Relaxed structures from a DFT study of these cases:
- off-center H on Si's site in CoSi2 (Fm-3m)
- off-center H on Co's site in CoSi2 (Fm-3m)
- interstitial H in CoSi2 (Fm-3m)

They can include metastable forms and reference structures, such as a clean host or a free molecule. Learned potentials proposed many of the starting structures, and made any amorphous part.

A periodic cell (Co64HSi128), relaxed in r2SCAN:
193
Lattice="0 10.632 10.632 10.632 0 10.632 10.632 10.632 0" pbc="T T T"
Co 7.978 7.978 0.001
Si 1.324 1.341 1.324
Si 4.061 3.966 1.255
Si 6.652 6.644 1.326
Si 9.304 9.307 1.33
Co 2.658 0.027 2.658
H 2.658 3.752 2.658
Co 2.658 5.201 2.658
Co 5.304 7.95 2.658
Co 10.637 7.981 2.658
Si 3.992 1.341 3.992
Si 6.665 3.992 3.991
Si 3.983 6.614 3.983
Si 6.652 6.644 3.99
Si 9.308 6.651 3.986
Si 6.638 9.293 3.982
Si 9.304 9.307 3.986
Si 11.964 9.314 3.984
Si 9.294 11.958 3.988
Si 11.956 11.972 3.992
Si 1.255 3.966 4.061
Si 4.061 3.966 4.061
Co 5.316 0.005 5.316
Co 5.336 5.325 5.336
Co 10.634 5.319 5.314
Co 2.658 7.95 5.304
Co 7.978 7.978 5.315
Co 13.29 7.981 5.311
Co 5.312 10.624 5.312
Co 10.632 10.637 5.316
Co 13.29 13.296 5.336
Si 6.646 1.331 6.646
Si 9.305 3.99 6.643
Si 9.304 6.646 6.644
Si 11.962 6.651 6.64
Si 3.982 9.293 6.638
Si 6.644 9.303 6.644
Si 9.304 9.307 6.644
Si 11.962 9.307 6.644
Si 14.618 9.307 6.644
Si 6.642 11.955 6.642
Si 9.302 11.963 6.646
Si 3.991 3.992 6.665
Si 6.653 3.982 6.653
Si 1.326 6.644 6.652
Si 3.99 6.644 6.652
Si 6.654 6.656 6.654
Si 11.96 11.958 6.654
Si 14.62 11.958 6.654
Si 9.295 14.614 6.653
Si 11.957 14.624 6.665
Co 7.974 0 7.974
Co 7.974 5.317 7.974
Co 0.001 7.978 7.978
Co 5.315 7.978 7.978
Co 10.633 7.978 7.97
Co 15.947 7.978 7.97
Co 7.974 10.632 7.974
Co 13.29 10.628 7.981
Co 10.63 13.288 7.98
Co 15.949 13.288 7.98
Co 7.974 15.949 7.974
Co 13.29 15.952 7.982
Si 9.302 1.331 9.302
Si 6.643 3.99 9.305
Si 9.295 3.982 9.295
Si 11.957 3.992 9.283
Si 6.644 6.646 9.304
Si 11.958 6.644 9.296
Si 14.622 6.644 9.296
Si 3.986 6.651 9.308
Si 9.294 6.656 9.294
Si 1.33 9.307 9.304
Si 3.986 9.307 9.304
Si 6.644 9.307 9.304
Si 9.304 9.303 9.304
Si 11.966 9.293 9.31
Si 14.614 9.293 9.31
Si 17.276 9.303 9.304
Si 3.988 11.958 9.294
Si 6.646 11.963 9.302
Si 9.306 11.955 9.306
Si 11.96 11.958 9.308
Si 14.619 11.958 9.308
Si 17.274 11.955 9.306
Si 6.653 14.614 9.295
Si 9.305 14.622 9.305
Si 11.961 14.618 9.309
Si 14.619 14.618 9.309
Si 9.304 17.278 9.304
Si 11.962 17.282 9.308
Co 10.632 0.005 10.632
Co 5.314 5.319 10.634
Co 10.612 5.325 10.612
Co 13.29 7.95 10.644
Co 2.658 7.981 10.637
Co 7.97 7.978 10.633
Co 5.316 10.637 10.632
Co 10.636 10.624 10.636
Co 15.944 10.624 10.636
Co 7.98 13.288 10.63
Co 13.29 13.288 10.635
Co 18.6 13.288 10.63
Co 10.634 15.951 10.634
Si 11.887 3.966 11.887
Si 9.283 3.992 11.957
Si 9.296 6.644 11.958
Si 11.965 6.614 11.965
Si 14.615 6.614 11.965
Si 6.64 6.651 11.962
Si 3.984 9.314 11.964
Si 6.644 9.307 11.962
Si 9.31 9.293 11.966
Si 11.962 9.291 11.962
Si 14.617 9.291 11.962
Si 17.27 9.293 11.966
Si 3.992 11.972 11.956
Si 6.654 11.958 11.96
Si 9.308 11.958 11.96
Si 11.963 11.956 11.963
Si 14.617 11.956 11.963
Si 17.272 11.958 11.96
Si 19.926 11.958 11.96
Si 6.665 14.624 11.957
Si 9.309 14.618 11.961
Si 11.962 14.619 11.962
Si 14.618 14.619 11.962
Si 17.271 14.618 11.961
Si 9.308 17.282 11.962
Si 11.962 17.28 11.962
Si 14.618 17.28 11.962
Si 11.964 19.945 11.964
Co 10.644 7.95 13.29
Co 5.311 7.981 13.29
Co 7.981 10.628 13.29
Co 13.29 10.622 13.29
Co 18.599 10.628 13.29
Co 5.336 13.296 13.29
Co 10.635 13.288 13.29
Co 15.945 13.288 13.29
Co 21.244 13.296 13.29
Co 13.29 15.949 13.29
Co 7.982 15.952 13.29
Co 18.598 15.952 13.29
Si 9.296 6.644 14.622
Si 11.965 6.614 14.615
Si 6.644 9.307 14.618
Si 9.31 9.293 14.614
Si 11.962 9.291 14.617
Si 14.617 9.291 14.617
Si 6.654 11.958 14.62
Si 9.308 11.958 14.619
Si 11.963 11.956 14.617
Si 14.617 11.956 14.617
Si 17.272 11.958 14.619
Si 9.309 14.618 14.619
Si 11.962 14.619 14.618
Si 14.618 14.619 14.618
Si 17.271 14.618 14.619
Si 19.915 14.624 14.623
Si 11.962 17.28 14.618
Si 14.618 17.28 14.618
Si 17.272 17.282 14.618
Si 14.616 19.945 14.616
Co 7.97 7.978 15.947
Co 10.636 10.624 15.944
Co 7.98 13.288 15.949
Co 13.29 13.288 15.945
Co 18.6 13.288 15.949
Co 15.946 15.951 15.946
Co 21.244 15.957 15.968
Si 9.304 9.303 17.276
Si 11.966 9.293 17.27
Si 9.306 11.955 17.274
Si 11.96 11.958 17.272
Si 14.619 11.958 17.272
Si 11.961 14.618 17.271
Si 14.619 14.618 17.271
Si 17.275 14.622 17.275
Si 14.618 17.282 17.272
Si 17.276 17.278 17.276
Si 19.926 17.288 17.285
Si 17.276 19.939 17.276
Co 13.29 10.628 18.599
Co 10.63 13.288 18.6
Co 15.949 13.288 18.6
Co 13.29 15.952 18.598
Si 11.96 11.958 19.926
Si 14.623 14.624 19.915
Si 17.285 17.288 19.926
Si 19.936 19.939 19.936
Co 13.29 13.296 21.244
Co 15.968 15.957 21.244

A periodic cell (Co63HSi128), relaxed in r2SCAN:
192
Lattice="0 10.632 10.632 10.632 0 10.632 10.632 10.632 0" pbc="T T T"
H 0.636 0.636 0
Co 2.691 2.691 0
Co 5.333 5.333 0
Co 8.009 8.009 0
Si 1.388 1.388 1.335
Si 4.007 4.007 1.337
Si 6.662 6.662 1.325
Si 9.331 9.331 1.303
Co 10.622 7.993 2.642
Co 7.993 10.622 2.642
Co 5.32 2.658 2.664
Co 2.658 5.32 2.664
Co 7.976 5.319 2.662
Co 5.319 7.976 2.662
Si 3.974 1.317 3.969
Si 1.317 3.974 3.969
Si 3.986 3.986 3.987
Si 6.65 3.987 3.99
Si 6.644 6.644 3.993
Si 9.307 6.647 3.99
Si 3.987 6.65 3.99
Si 6.647 9.307 3.99
Si 9.294 9.294 4.003
Si 11.964 9.3 3.998
Si 9.3 11.964 3.998
Si 11.96 11.96 3.998
Co 5.31 0 5.308
Co 2.653 2.653 5.307
Co 7.976 2.659 5.324
Co 0 5.31 5.308
Co 5.313 5.313 5.314
Co 10.632 5.31 5.324
Co 2.659 7.976 5.324
Co 7.971 7.971 5.322
Co 5.31 10.632 5.324
Co 10.633 10.633 5.314
Si 6.647 1.318 6.647
Si 3.982 3.982 6.642
Si 6.641 3.989 6.645
Si 1.318 6.647 6.647
Si 3.989 6.641 6.645
Si 6.642 6.642 6.649
Si 9.302 6.643 6.649
Si 11.961 6.65 6.643
Si 6.643 9.302 6.649
Si 9.302 9.302 6.644
Si 11.962 9.301 6.644
Si 14.617 9.303 6.642
Si 6.65 11.961 6.643
Si 9.301 11.962 6.644
Si 11.962 11.962 6.646
Si 14.616 11.962 6.641
Si 9.303 14.617 6.642
Si 11.962 14.616 6.641
Si 9.315 3.974 6.662
Si 3.974 9.315 6.662
Co 10.63 2.616 8.032
Co 5.316 2.656 7.971
Co 2.656 5.316 7.971
Co 7.973 5.312 7.976
Co 13.29 5.32 7.968
Co 5.312 7.973 7.976
Co 10.632 7.976 7.973
Co 2.616 10.63 8.032
Co 7.976 10.632 7.973
Co 13.289 10.631 7.972
Co 5.32 13.29 7.968
Co 10.631 13.289 7.972
Si 9.256 1.333 9.28
Si 6.647 3.979 9.31
Si 9.296 4.006 9.307
Si 11.973 4.011 9.308
Si 3.979 6.647 9.31
Si 6.644 6.644 9.302
Si 9.302 6.649 9.301
Si 11.964 6.651 9.301
Si 14.622 6.65 9.302
Si 1.333 9.256 9.28
Si 4.006 9.296 9.307
Si 6.649 9.302 9.301
Si 9.302 9.302 9.304
Si 11.962 9.304 9.303
Si 14.619 9.302 9.3
Si 17.267 9.298 9.299
Si 4.011 11.973 9.308
Si 6.651 11.964 9.301
Si 9.304 11.962 9.303
Si 11.961 11.961 9.302
Si 14.615 11.961 9.301
Si 17.258 11.96 9.294
Si 6.65 14.622 9.302
Si 9.302 14.619 9.3
Si 11.961 14.615 9.301
Si 14.617 14.617 9.299
Si 9.298 17.267 9.299
Si 11.96 17.258 9.294
Co 10.633 5.32 10.632
Co 7.972 7.972 10.632
Co 13.29 7.977 10.632
Co 5.32 10.633 10.632
Co 10.632 10.632 10.632
Co 15.946 10.63 10.632
Co 7.977 13.29 10.632
Co 13.291 13.291 10.632
Co 18.627 13.258 10.632
Co 10.63 15.946 10.632
Co 15.945 15.945 10.632
Co 13.258 18.627 10.632
Si 9.296 4.006 11.957
Si 11.973 4.011 11.956
Si 6.644 6.644 11.962
Si 9.302 6.649 11.963
Si 11.964 6.651 11.963
Si 14.622 6.65 11.962
Si 4.006 9.296 11.957
Si 6.649 9.302 11.963
Si 9.302 9.302 11.96
Si 11.962 9.304 11.961
Si 14.619 9.302 11.964
Si 17.267 9.298 11.964
Si 4.011 11.973 11.956
Si 6.651 11.964 11.963
Si 9.304 11.962 11.961
Si 11.961 11.961 11.961
Si 14.615 11.961 11.963
Si 17.258 11.96 11.97
Si 19.888 11.965 11.983
Si 6.65 14.622 11.962
Si 9.302 14.619 11.964
Si 11.961 14.615 11.963
Si 14.617 14.617 11.965
Si 17.279 14.611 11.954
Si 9.298 17.267 11.964
Si 11.96 17.258 11.97
Si 14.611 17.279 11.954
Si 11.965 19.888 11.983
Co 10.63 2.616 13.231
Co 2.616 10.63 13.231
Co 10.632 7.976 13.291
Co 7.976 10.632 13.291
Co 13.289 10.631 13.292
Co 10.631 13.289 13.292
Co 15.948 13.288 13.293
Co 13.288 15.948 13.293
Co 18.605 15.944 13.288
Co 15.944 18.605 13.288
Si 9.302 6.643 14.615
Si 11.961 6.65 14.621
Si 6.643 9.302 14.615
Si 9.302 9.302 14.62
Si 11.962 9.301 14.62
Si 14.617 9.303 14.622
Si 17.279 11.95 14.617
Si 6.65 11.961 14.621
Si 9.301 11.962 14.62
Si 11.962 11.962 14.618
Si 14.616 11.962 14.623
Si 9.303 14.617 14.622
Si 11.962 14.616 14.623
Si 14.614 14.614 14.621
Si 17.273 14.621 14.619
Si 19.947 14.606 14.602
Si 11.95 17.279 14.617
Si 14.621 17.273 14.619
Si 17.274 17.274 14.615
Si 14.606 19.947 14.602
Co 7.971 7.971 15.942
Co 10.633 10.633 15.95
Co 18.608 13.291 15.94
Co 15.945 15.945 15.95
Co 13.291 18.608 15.94
Co 13.285 13.285 15.957
Si 9.294 9.294 17.261
Si 11.964 9.3 17.266
Si 14.606 11.949 17.295
Si 9.3 11.964 17.266
Si 11.96 11.96 17.266
Si 11.949 14.606 17.295
Si 14.618 14.618 17.277
Si 17.282 14.619 17.274
Si 14.619 17.282 17.274
Si 17.276 17.276 17.271
Si 19.939 17.279 17.274
Si 17.279 19.939 17.274
Co 18.608 15.951 18.602
Co 15.951 18.608 18.602
Co 21.254 18.625 18.622
Co 18.625 21.254 18.622
Si 12.02 12.02 19.929
Si 14.639 14.639 19.927
Si 17.294 17.294 19.939
Si 19.963 19.963 19.961

A periodic cell (Co64HSi127), relaxed in r2SCAN:
192
Lattice="0 10.632 10.632 10.632 0 10.632 10.632 10.632 0" pbc="T T T"
Co 5.287 5.289 0.001
Co 7.994 7.994 0.001
Co 0.078 0.072 0.078
Co 2.552 2.543 0.106
H 1.329 2.396 1.329
Si 3.969 3.967 1.339
Si 6.642 6.643 1.314
Si 9.318 9.316 1.34
Co 2.58 0.072 2.58
Co 0.106 2.543 2.552
Co 5.331 2.665 2.665
Co 10.622 7.957 2.668
Co 7.957 10.623 2.67
Si 3.97 1.338 3.97
Si 1.339 3.967 3.969
Si 3.991 3.989 3.991
Si 6.65 3.993 3.993
Si 3.99 6.649 3.99
Si 6.644 6.644 3.981
Si 9.295 6.637 3.995
Si 6.638 9.294 3.995
Si 9.296 9.294 3.994
Si 11.95 9.316 3.972
Si 11.966 11.945 4.047
Si 9.325 11.955 3.965
Co 5.293 0.001 5.293
Co 2.665 2.665 5.331
Co 0.001 5.289 5.287
Co 5.318 5.319 5.318
Co 7.968 7.966 5.322
Co 13.289 7.994 5.296
Co 10.62 10.623 5.332
Co 7.999 13.291 5.291
Si 6.645 1.314 6.645
Si 6.645 3.983 6.645
Si 9.297 3.993 6.64
Si 1.314 6.643 6.642
Si 3.981 6.644 6.644
Si 6.645 6.639 6.645
Si 9.309 6.644 6.646
Si 11.976 6.643 6.648
Si 3.995 9.294 6.638
Si 6.645 9.308 6.645
Si 11.962 9.3 6.648
Si 14.619 9.303 6.641
Si 6.645 11.978 6.645
Si 9.301 11.964 6.647
Si 11.959 11.961 6.65
Si 14.621 11.959 6.648
Si 9.303 14.62 6.642
Si 11.959 14.62 6.647
Si 3.993 3.993 6.65
Si 9.295 9.294 6.652
Co 7.997 0.001 7.997
Co 10.625 2.665 7.959
Co 7.972 5.319 7.972
Co 13.289 5.289 8.003
Co 0.001 7.994 7.994
Co 5.322 7.966 7.968
Co 10.637 7.972 7.974
Co 2.67 10.623 7.957
Co 7.972 10.638 7.972
Co 13.291 10.631 7.973
Co 5.291 13.291 7.999
Co 10.629 13.293 7.974
Co 15.949 13.285 7.973
Co 7.974 15.949 7.974
Co 13.284 15.948 7.972
Si 9.32 1.338 9.32
Si 6.64 3.993 9.297
Si 9.299 3.989 9.299
Si 11.951 3.967 9.321
Si 3.995 6.637 9.295
Si 6.646 6.644 9.309
Si 9.3 6.649 9.3
Si 11.962 6.649 9.303
Si 14.62 6.644 9.302
Si 1.34 9.316 9.318
Si 3.994 9.294 9.296
Si 6.652 9.294 9.295
Si 9.302 9.301 9.302
Si 11.961 9.305 9.302
Si 14.623 9.304 9.299
Si 17.281 9.303 9.303
Si 3.965 11.955 9.325
Si 6.647 11.964 9.301
Si 9.303 11.963 9.303
Si 11.961 11.962 9.302
Si 14.619 11.959 9.303
Si 17.274 11.959 9.301
Si 6.642 14.62 9.303
Si 9.302 14.622 9.302
Si 11.959 14.619 9.303
Si 14.621 14.62 9.301
Si 9.303 17.281 9.303
Si 11.959 17.273 9.3
Co 7.959 2.665 10.625
Co 10.632 5.326 10.632
Co 2.668 7.957 10.622
Co 7.974 7.972 10.637
Co 13.294 7.98 10.628
Co 5.332 10.623 10.62
Co 10.631 10.634 10.631
Co 15.949 10.631 10.631
Co 7.974 13.293 10.629
Co 13.291 13.291 10.631
Co 10.631 15.949 10.631
Co 15.95 15.948 10.638
Si 3.972 9.316 11.95
Si 9.321 3.967 11.951
Si 11.961 4.094 11.961
Si 6.648 6.643 11.976
Si 9.303 6.649 11.962
Si 14.619 6.649 11.96
Si 11.961 6.682 11.961
Si 6.648 9.3 11.962
Si 9.302 9.305 11.961
Si 11.961 9.308 11.961
Si 14.62 9.305 11.961
Si 17.274 9.3 11.96
Si 4.047 11.945 11.966
Si 19.875 11.945 11.955
Si 6.65 11.961 11.959
Si 9.302 11.962 11.961
Si 11.961 11.963 11.961
Si 14.62 11.962 11.961
Si 17.272 11.961 11.963
Si 6.647 14.62 11.959
Si 9.303 14.619 11.959
Si 11.961 14.62 11.961
Si 14.619 14.619 11.963
Si 17.275 14.62 11.963
Si 9.3 17.273 11.959
Si 11.961 17.275 11.961
Si 14.621 17.273 11.963
Si 11.961 19.884 11.961
Co 8.003 5.289 13.289
Co 13.29 5.326 13.29
Co 5.296 7.994 13.289
Co 10.628 7.98 13.294
Co 15.948 7.972 13.285
Co 7.973 10.631 13.291
Co 13.291 10.634 13.291
Co 10.631 13.291 13.291
Co 15.948 13.293 13.293
Co 7.972 15.948 13.284
Co 13.291 15.949 13.291
Si 9.302 6.644 14.62
Si 11.96 6.649 14.619
Si 6.641 9.303 14.619
Si 9.299 9.304 14.623
Si 11.961 9.305 14.62
Si 14.62 9.301 14.62
Si 6.648 11.959 14.621
Si 9.303 11.959 14.619
Si 11.961 11.962 14.62
Si 14.619 11.963 14.619
Si 17.275 11.964 14.621
Si 9.301 14.62 14.621
Si 11.963 14.619 14.619
Si 14.62 14.622 14.62
Si 17.28 14.62 14.619
Si 19.993 14.56 14.561
Si 11.963 17.273 14.621
Si 14.619 17.281 14.619
Si 17.28 17.274 14.606
Si 14.567 19.983 14.567
Co 13.285 7.972 15.948
Co 10.631 10.631 15.949
Co 15.949 10.638 15.949
Co 7.973 13.285 15.949
Co 13.293 13.293 15.948
Co 10.638 15.948 15.95
Co 15.948 15.949 15.948
Co 18.604 18.605 15.95
Si 9.303 9.303 17.281
Si 11.96 9.3 17.274
Si 9.301 11.959 17.274
Si 11.963 11.961 17.272
Si 14.621 11.964 17.275
Si 11.963 14.62 17.275
Si 14.619 14.62 17.28
Si 17.277 14.606 17.277
Si 14.606 17.274 17.28
Si 17.277 17.276 17.277
Si 19.948 17.274 17.274
Si 17.277 19.948 17.277
Co 15.95 18.605 18.604
Si 11.955 11.945 19.875
Si 17.274 17.274 19.948
Si 14.561 14.56 19.993
Si 19.986 19.983 19.986
